Relaxed structures from a DFT study of AlBr2 adsorbed on Al-terminated Al3Ta(110)

They can include metastable forms and reference structures, such as a clean host or a free molecule. Learned potentials proposed many of the starting structures, and made any amorphous part.

A slab (Al67Br2Ta18), relaxed in rev-vdW-DF2 with the first 48 atoms held:
87
Lattice="10.8783 0 0 -2.7196 12.8247 0 0 0 25" pbc="T T F"
Al 1.36 2.138 6
Al 4.079 2.138 6
Al 6.799 2.138 6
Al 9.518 2.138 6
Al -1.36 6.412 6
Al 1.36 6.412 6
Al 4.079 6.412 6
Al 6.799 6.412 6
Al -1.36 10.687 6
Al 1.36 10.687 6
Al 4.079 10.687 6
Al 6.799 10.687 6
Al 0 0 7.36
Ta 2.72 0 7.36
Al 5.439 0 7.36
Ta 8.159 0 7.36
Ta 0 4.275 7.36
Al 2.72 4.275 7.36
Ta 5.439 4.275 7.36
Al 8.159 4.275 7.36
Al 0 8.55 7.36
Ta 2.72 8.55 7.36
Al 5.439 8.55 7.36
Ta 8.159 8.55 7.36
Al 1.36 2.138 8.72
Al 4.079 2.138 8.72
Al 6.799 2.138 8.72
Al 9.518 2.138 8.72
Al -1.36 6.412 8.72
Al 1.36 6.412 8.72
Al 4.079 6.412 8.72
Al 6.799 6.412 8.72
Al -1.36 10.687 8.72
Al 1.36 10.687 8.72
Al 4.079 10.687 8.72
Al 6.799 10.687 8.72
Ta 0 0 10.079
Al 2.72 0 10.079
Ta 5.439 0 10.079
Al 8.159 0 10.079
Al 0 4.275 10.079
Ta 2.72 4.275 10.079
Al 5.439 4.275 10.079
Ta 8.159 4.275 10.079
Ta 0 8.55 10.079
Al 2.72 8.55 10.079
Ta 5.439 8.55 10.079
Al 8.159 8.55 10.079
Al 1.361 2.141 11.405
Al 4.08 2.139 11.415
Al 6.799 2.133 11.406
Al 9.519 2.144 11.409
Al -1.359 6.411 11.413
Al 1.36 6.412 11.412
Al 4.079 6.413 11.413
Al 6.799 6.412 11.419
Al -1.36 10.686 11.415
Al 1.359 10.683 11.405
Al 4.079 10.681 11.409
Al 6.799 10.692 11.405
Ta 2.72 0 12.783
Ta 8.159 0 12.818
Ta 0.009 4.274 12.786
Ta 5.439 4.278 12.783
Ta 8.159 8.546 12.783
Ta 2.711 8.55 12.786
Al 0.015 0.025 12.979
Al 2.728 4.283 13.005
Al 8.163 4.28 13.025
Al -0.008 8.541 13.005
Al 5.435 8.545 13.024
Al 2.704 12.801 12.978
Al 1.389 2.152 14.035
Al 6.761 2.18 14.027
Al 1.36 6.412 14.05
Al 6.837 10.645 14.026
Al 1.33 10.672 14.035
Al 4.076 2.134 14.06
Al 9.568 2.193 14.092
Al -1.358 6.406 14.057
Al 4.078 6.418 14.057
Al 6.799 6.412 14.059
Al 4.03 10.633 14.092
Al -1.357 10.691 14.06
Al 8.162 0 15.424
Br 9.429 1.445 16.835
Br 4.161 11.39 16.831

A slab (Al67Br2Ta18), relaxed in rev-vdW-DF2 with the first 48 atoms held:
87
Lattice="10.8783 0 0 -2.7196 12.8247 0 0 0 25" pbc="T T F"
Al 1.36 2.138 6
Al 4.079 2.138 6
Al 6.799 2.138 6
Al 9.518 2.138 6
Al -1.36 6.412 6
Al 1.36 6.412 6
Al 4.079 6.412 6
Al 6.799 6.412 6
Al -1.36 10.687 6
Al 1.36 10.687 6
Al 4.079 10.687 6
Al 6.799 10.687 6
Al 0 0 7.36
Ta 2.72 0 7.36
Al 5.439 0 7.36
Ta 8.159 0 7.36
Ta 0 4.275 7.36
Al 2.72 4.275 7.36
Ta 5.439 4.275 7.36
Al 8.159 4.275 7.36
Al 0 8.55 7.36
Ta 2.72 8.55 7.36
Al 5.439 8.55 7.36
Ta 8.159 8.55 7.36
Al 1.36 2.138 8.72
Al 4.079 2.138 8.72
Al 6.799 2.138 8.72
Al 9.518 2.138 8.72
Al -1.36 6.412 8.72
Al 1.36 6.412 8.72
Al 4.079 6.412 8.72
Al 6.799 6.412 8.72
Al -1.36 10.687 8.72
Al 1.36 10.687 8.72
Al 4.079 10.687 8.72
Al 6.799 10.687 8.72
Ta 0 0 10.079
Al 2.72 0 10.079
Ta 5.439 0 10.079
Al 8.159 0 10.079
Al 0 4.275 10.079
Ta 2.72 4.275 10.079
Al 5.439 4.275 10.079
Ta 8.159 4.275 10.079
Ta 0 8.55 10.079
Al 2.72 8.55 10.079
Ta 5.439 8.55 10.079
Al 8.159 8.55 10.079
Al 1.36 2.142 11.406
Al 4.079 2.138 11.415
Al 6.799 2.132 11.405
Al 9.519 2.144 11.409
Al -1.359 6.411 11.413
Al 1.36 6.412 11.412
Al 4.079 6.413 11.413
Al 6.799 6.412 11.419
Al -1.36 10.686 11.415
Al 1.359 10.684 11.406
Al 4.079 10.681 11.409
Al 6.799 10.692 11.406
Ta 2.719 0 12.783
Ta 8.159 -0.001 12.818
Ta 0.009 4.274 12.786
Ta 5.439 4.278 12.783
Ta 8.159 8.546 12.784
Ta 2.711 8.55 12.786
Al 0.015 0.024 12.978
Al 2.728 4.283 13.005
Al 8.163 4.279 13.024
Al -0.008 8.541 13.005
Al 5.435 8.544 13.024
Al 2.704 12.8 12.979
Al 1.388 2.152 14.035
Al 6.761 2.18 14.026
Al 6.838 10.644 14.027
Al 1.331 10.672 14.036
Al 4.076 2.134 14.06
Al 9.567 2.192 14.092
Al -1.358 6.406 14.057
Al 1.36 6.412 14.05
Al 4.078 6.418 14.057
Al 6.799 6.412 14.059
Al 4.029 10.632 14.091
Al -1.356 10.691 14.061
Al 5.437 12.822 15.425
Br 9.434 1.44 16.83
Br 4.162 11.39 16.839

A slab (Al67Br2Ta18), relaxed in rev-vdW-DF2 with the first 48 atoms held:
87
Lattice="10.8783 0 0 -2.7196 12.8247 0 0 0 25" pbc="T T F"
Al 1.36 2.138 6
Al 4.079 2.138 6
Al 6.799 2.138 6
Al 9.518 2.138 6
Al -1.36 6.412 6
Al 1.36 6.412 6
Al 4.079 6.412 6
Al 6.799 6.412 6
Al -1.36 10.687 6
Al 1.36 10.687 6
Al 4.079 10.687 6
Al 6.799 10.687 6
Al 0 0 7.36
Ta 2.72 0 7.36
Al 5.439 0 7.36
Ta 8.159 0 7.36
Ta 0 4.275 7.36
Al 2.72 4.275 7.36
Ta 5.439 4.275 7.36
Al 8.159 4.275 7.36
Al 0 8.55 7.36
Ta 2.72 8.55 7.36
Al 5.439 8.55 7.36
Ta 8.159 8.55 7.36
Al 1.36 2.138 8.72
Al 4.079 2.138 8.72
Al 6.799 2.138 8.72
Al 9.518 2.138 8.72
Al -1.36 6.412 8.72
Al 1.36 6.412 8.72
Al 4.079 6.412 8.72
Al 6.799 6.412 8.72
Al -1.36 10.687 8.72
Al 1.36 10.687 8.72
Al 4.079 10.687 8.72
Al 6.799 10.687 8.72
Ta 0 0 10.079
Al 2.72 0 10.079
Ta 5.439 0 10.079
Al 8.159 0 10.079
Al 0 4.275 10.079
Ta 2.72 4.275 10.079
Al 5.439 4.275 10.079
Ta 8.159 4.275 10.079
Ta 0 8.55 10.079
Al 2.72 8.55 10.079
Ta 5.439 8.55 10.079
Al 8.159 8.55 10.079
Al 1.36 2.134 11.412
Al 4.078 2.136 11.409
Al 6.8 2.136 11.391
Al 9.519 2.135 11.415
Al -1.358 6.415 11.414
Al 1.362 6.416 11.413
Al 4.077 6.413 11.409
Al 6.798 6.414 11.391
Al -1.363 10.686 11.41
Al 1.356 10.687 11.412
Al 4.079 10.686 11.419
Al 6.799 10.69 11.414
Ta 8.157 -0.001 12.784
Ta 0.005 4.275 12.787
Ta 2.709 8.551 12.777
Ta 8.157 8.556 12.784
Ta -0.011 12.819 12.777
Ta 5.44 4.275 12.861
Al 2.705 4.272 13.025
Al 8.185 4.276 12.968
Al -0.007 8.559 13.003
Al 5.437 8.572 13.008
Al 2.719 12.803 13.008
Al 8.15 12.815 13.002
Al 1.334 2.117 14.043
Al 6.83 2.106 14.003
Al 1.332 6.43 14.043
Al 6.832 6.448 14.002
Al -1.361 10.693 14.05
Al 4.029 2.025 14.084
Al 9.524 2.132 14.057
Al -1.356 6.42 14.057
Al 4.031 6.522 14.081
Al 1.357 10.686 14.056
Al 4.074 10.684 14.065
Al 6.794 10.688 14.06
Al 5.084 4.275 15.433
Br 4.508 2.403 16.828
Br 4.528 6.146 16.834

A slab (Al67Br2Ta18), relaxed in rev-vdW-DF2 with the first 48 atoms held:
87
Lattice="10.8783 0 0 -2.7196 12.8247 0 0 0 25" pbc="T T F"
Al 1.36 2.138 6
Al 4.079 2.138 6
Al 6.799 2.138 6
Al 9.518 2.138 6
Al -1.36 6.412 6
Al 1.36 6.412 6
Al 4.079 6.412 6
Al 6.799 6.412 6
Al -1.36 10.687 6
Al 1.36 10.687 6
Al 4.079 10.687 6
Al 6.799 10.687 6
Al 0 0 7.36
Ta 2.72 0 7.36
Al 5.439 0 7.36
Ta 8.159 0 7.36
Ta 0 4.275 7.36
Al 2.72 4.275 7.36
Ta 5.439 4.275 7.36
Al 8.159 4.275 7.36
Al 0 8.55 7.36
Ta 2.72 8.55 7.36
Al 5.439 8.55 7.36
Ta 8.159 8.55 7.36
Al 1.36 2.138 8.72
Al 4.079 2.138 8.72
Al 6.799 2.138 8.72
Al 9.518 2.138 8.72
Al -1.36 6.412 8.72
Al 1.36 6.412 8.72
Al 4.079 6.412 8.72
Al 6.799 6.412 8.72
Al -1.36 10.687 8.72
Al 1.36 10.687 8.72
Al 4.079 10.687 8.72
Al 6.799 10.687 8.72
Ta 0 0 10.079
Al 2.72 0 10.079
Ta 5.439 0 10.079
Al 8.159 0 10.079
Al 0 4.275 10.079
Ta 2.72 4.275 10.079
Al 5.439 4.275 10.079
Ta 8.159 4.275 10.079
Ta 0 8.55 10.079
Al 2.72 8.55 10.079
Ta 5.439 8.55 10.079
Al 8.159 8.55 10.079
Al 1.361 2.138 11.415
Al 4.08 2.141 11.406
Al 6.797 2.144 11.408
Al 9.517 2.133 11.405
Al -1.358 6.414 11.414
Al 1.36 6.412 11.411
Al 4.077 6.411 11.414
Al 6.799 6.412 11.416
Al -1.36 10.684 11.406
Al 1.359 10.687 11.415
Al 4.081 10.691 11.406
Al 6.8 10.681 11.408
Ta 2.72 0 12.782
Ta 8.159 0 12.82
Ta 0 4.282 12.785
Ta 5.43 4.271 12.785
Ta 2.72 8.542 12.785
Ta 8.167 8.554 12.785
Al 5.424 0.022 12.978
Al 2.713 4.281 13.003
Al 8.153 4.281 13.027
Al 0.007 8.543 13.003
Al 5.445 8.543 13.027
Al -2.704 12.802 12.979
Al 4.049 2.151 14.035
Al 9.557 2.182 14.025
Al 4.04 10.642 14.026
Al -1.33 10.674 14.035
Al 1.361 2.135 14.06
Al 6.751 2.19 14.09
Al 1.36 6.412 14.052
Al 4.084 6.407 14.054
Al 6.799 6.412 14.061
Al 9.514 6.418 14.053
Al 6.847 10.634 14.091
Al 1.358 10.69 14.06
Al 8.157 -0.001 15.424
Br 6.887 1.443 16.833
Br 6.71 11.386 16.834
